Relaxed surfaces of AlP3O6F6 (R-3c)

Miller indices refer to the conventional cell with roughly a = 13.9 Å, c = 9.2 Å. A slab's termination, or an adsorbate's site, needn't be the most stable one. Unless it was free, the lattice is the bulk crystal's, which may come from another functional.

A (11-20) slab (4 Al, 24 F, 24 O and 12 P atoms), relaxed in r2SCAN+rVV10:
64
Lattice="9.098 0 0 -3.0327 7.9824 0 0 0 27.2227" pbc="T T F"
F 0.393 2.868 7.211
F 1.123 5.114 7.211
F 4.891 1.81 7.834
F 5.723 6.172 7.834
P 0.758 3.991 8.191
O 1.971 3.563 8.93
O -0.455 4.419 8.93
P 5.291 2.065 9.293
O 6.518 2.902 9.281
O 4.097 5.081 9.281
P 5.323 5.917 9.293
F 5.629 0.64 9.748
F 4.985 7.343 9.748
O 4.105 2.503 10.07
O 6.509 5.48 10.07
Al 3.037 4.005 10.404
Al 7.578 3.978 10.404
O -0.444 2.475 10.794
O 1.96 5.507 10.794
O 1.978 2.925 11.521
O -0.461 5.058 11.521
P 0.684 2.232 11.732
P 0.832 5.75 11.732
F 0.917 0.719 11.806
F 0.599 7.263 11.806
O 6.509 3.534 11.89
O 4.105 4.448 11.89
P 5.307 3.991 12.63
F 0.248 2.535 13.175
F 1.268 5.447 13.175
F 7.203 1.11 13.604
F 4.927 2.881 13.619
F 5.687 5.101 13.619
F 3.411 6.872 13.604
F 2.785 1.456 14.048
F -1.268 6.526 14.048
P 6.823 0 14.593
O 5.622 0.457 15.333
O 4.993 7.526 15.333
F 2.115 3.272 15.416
F -0.599 4.71 15.416
P 2.348 1.759 15.491
P -0.832 6.223 15.491
O 1.055 1.067 15.701
O 0.461 6.916 15.701
O 3.476 1.516 16.429
O -1.96 6.466 16.429
Al 4.553 0.014 16.819
Al 6.061 7.969 16.819
O 8.025 1.489 17.153
O 2.589 6.494 17.153
F 6.501 3.351 17.475
F 4.113 4.631 17.475
O 5.613 1.089 17.942
P 6.839 1.926 17.929
P 3.775 6.056 17.929
O 5.001 6.893 17.942
O 1.062 0.428 18.293
O 0.455 7.554 18.293
P 2.274 0 19.032
F 7.24 2.181 19.389
F 3.375 5.801 19.389
F 2.64 1.123 20.011
F -1.123 6.859 20.011

A (10-10) slab (6 Al, 36 F, 36 O and 18 P atoms), relaxed in r2SCAN+rVV10:
96
Lattice="9.098 0 0 0 13.826 0 0 0 28.5544" pbc="T T F"
F 1.949 6.243 6.883
F 6.498 7.583 6.883
F 2.763 4.343 8.029
F 7.312 9.483 8.029
P 2.351 5.796 8.294
P 6.9 8.03 8.294
O 3.546 6.587 8.688
O 8.095 7.239 8.688
F 7.329 3.75 9.062
F 2.78 10.076 9.062
O 1.15 5.769 9.168
O 5.699 8.057 9.168
O 5.699 5.434 9.724
O 1.15 8.392 9.724
P 6.908 4.704 10.188
Al 0.072 6.921 10.2
Al 4.621 6.905 10.2
P 2.359 9.122 10.188
O 8.094 5.452 10.677
O 3.545 8.374 10.677
F 3.351 0.561 10.973
F 7.9 13.265 10.973
O 3.54 5.765 11.239
O 8.089 8.061 11.239
F 6.519 3.7 11.281
F 1.97 10.126 11.281
O 1.144 6.599 11.705
O 5.693 7.227 11.705
F 4.165 2.524 12.007
F 8.714 11.302 12.007
P 2.338 5.814 12.111
P 6.887 8.012 12.111
P 3.776 1.081 12.353
F 1.935 4.365 12.406
F 6.484 9.461 12.406
P 8.325 12.745 12.353
O 4.985 0.321 12.763
O 0.436 13.505 12.763
O 2.591 1.146 13.247
F 8.737 3.187 13.166
F 4.188 10.639 13.166
O 7.14 12.68 13.247
F 2.726 6.293 13.515
F 7.275 7.533 13.515
O 7.142 1.468 13.802
O 2.593 12.358 13.802
Al 1.516 0 14.277
Al 6.065 0 14.277
P 8.34 2.208 14.277
P 3.791 11.618 14.277
O 0.44 1.468 14.752
O 4.989 12.358 14.752
F 4.856 6.293 15.039
F 0.307 7.533 15.039
O 4.991 1.146 15.308
O 0.442 12.68 15.308
F 7.942 3.187 15.388
F 3.393 10.639 15.388
O 2.597 0.321 15.791
O 7.146 13.505 15.791
F 5.647 4.365 16.149
F 1.098 9.461 16.149
P 3.806 1.081 16.202
P 8.355 12.745 16.202
P 5.243 5.814 16.443
P 0.694 8.012 16.443
F 3.416 2.524 16.547
F 7.965 11.302 16.547
O 6.437 6.599 16.85
O 1.888 7.227 16.85
F 1.062 3.7 17.274
O 4.042 5.765 17.316
O 8.591 8.061 17.316
F 5.611 10.126 17.274
F 4.23 0.561 17.582
F 8.779 13.265 17.582
O 8.586 5.452 17.877
O 4.037 8.374 17.877
P 0.674 4.704 18.367
Al 2.961 6.905 18.355
Al 7.51 6.921 18.355
P 5.223 9.122 18.367
O 1.882 5.434 18.83
O 6.431 8.392 18.83
O 6.431 5.769 19.387
O 1.882 8.057 19.387
F 0.252 3.75 19.492
F 4.801 10.076 19.492
O 4.036 6.587 19.866
O 8.585 7.239 19.866
P 5.231 5.796 20.26
P 0.682 8.03 20.26
F 4.818 4.343 20.525
F 0.269 9.483 20.525
F 5.633 6.243 21.672
F 1.084 7.583 21.672
